Relaxed crystal structures

La3Sn7 (Cmmm), relaxed in PBE:
{"group": "Cmmm", "cell": {"a": 4.65, "b": 26.181, "c": 4.737}, "sites": [["La", "2a", 0, 0, 0], ["La", "4i", 0, 0.185, 0], ["Sn", "2c", 0.5, 0, 0.5], ["Sn", "4i", 0, 0.4057, 0], ["Sn", "4j", 0, 0.0952, 0.5], ["Sn", "4j", 0, 0.2894, 0.5]]}

LaSn (Cmcm), relaxed in PBE:
{"group": "Cmcm", "cell": {"a": 4.839, "b": 12.012, "c": 4.451}, "sites": [["La", "4c", 0, 0.1359, 0.25], ["Sn", "4c", 0, 0.4131, 0.25]]}

La5Sn3 (I4/mcm), relaxed in PBE:
{"group": "I4/mcm", "cell": {"a": 12.839, "c": 6.347}, "sites": [["La", "4b", 0, 0.5, 0.25], ["La", "16k", 0.0862, 0.2179, 0], ["Sn", "4a", 0, 0, 0.25], ["Sn", "8h", 0.16, 0.66, 0]]}

La5Sn4 (Cmce), relaxed in PBE:
{"group": "Cmce", "cell": {"a": 16.428, "b": 8.595, "c": 8.613}, "sites": [["La", "4a", 0, 0, 0], ["La", "16g", 0.1397, 0.324, 0.1718], ["Sn", "8f", 0, 0.3764, 0.8748], ["Sn", "8d", 0.2051, 0, 0]]}

LaSn (Pnma), relaxed in PBE:
{"group": "Pnma", "cell": {"a": 8.966, "b": 4.449, "c": 6.471}, "sites": [["La", "4c", 0.1827, 0.25, 0.12], ["Sn", "4c", 0.0402, 0.25, 0.6482]]}

LaSn (Cmcm), relaxed in PBE:
{"group": "Cmcm", "cell": {"a": 4.828, "b": 14.615, "c": 7.311}, "sites": [["La", "4c", 0, 0.0452, 0.25], ["La", "4c", 0, 0.7764, 0.25], ["Sn", "8f", 0, 0.3964, 0.0436]]}

La3Sn4 (Cmcm), relaxed in PBE:
{"group": "Cmcm", "cell": {"a": 4.569, "b": 12.005, "c": 16.053}, "sites": [["La", "8f", 0, 0.328, 0.0972], ["La", "4c", 0, 0.0443, 0.25], ["Sn", "8f", 0, 0.6165, 0.1074], ["Sn", "4c", 0, 0.7743, 0.25], ["Sn", "4a", 0, 0, 0]]}

La5Sn3 (P63/mcm), relaxed in PBE:
{"group": "P6_3/mcm", "cell": {"a": 9.546, "c": 6.999}, "sites": [["La", "4d", "1/3", "2/3", 0], ["La", "6g", 0.2469, 0, 0.25], ["Sn", "6g", 0.6086, 0, 0.25]]}

La5Sn4 (P63/mcm), relaxed in PBE:
{"group": "P6_3/mcm", "cell": {"a": 9.919, "c": 6.868}, "sites": [["La", "4d", "1/3", "2/3", 0], ["La", "6g", 0.2707, 0, 0.25], ["Sn", "6g", 0.6175, 0, 0.25], ["Sn", "2b", 0, 0, 0]]}

LaSn (I4/mmm), relaxed in PBE:
{"group": "I4/mmm", "cell": {"a": 7.257, "c": 9.129}, "sites": [["La", "4d", 0, 0.5, 0.25], ["La", "4e", 0, 0, 0.2889], ["Sn", "8h", 0.2196, 0.2196, 0]]}

La3Sn5 (Cmcm), relaxed in PBE:
{"group": "Cmcm", "cell": {"a": 10.481, "b": 8.407, "c": 10.712}, "sites": [["La", "4c", 0, 0.6344, 0.25], ["La", "8e", 0.2027, 0, 0], ["Sn", "4c", 0, 0.025, 0.25], ["Sn", "8f", 0, 0.3161, 0.4515], ["Sn", "8g", 0.2097, 0.2845, 0.25]]}
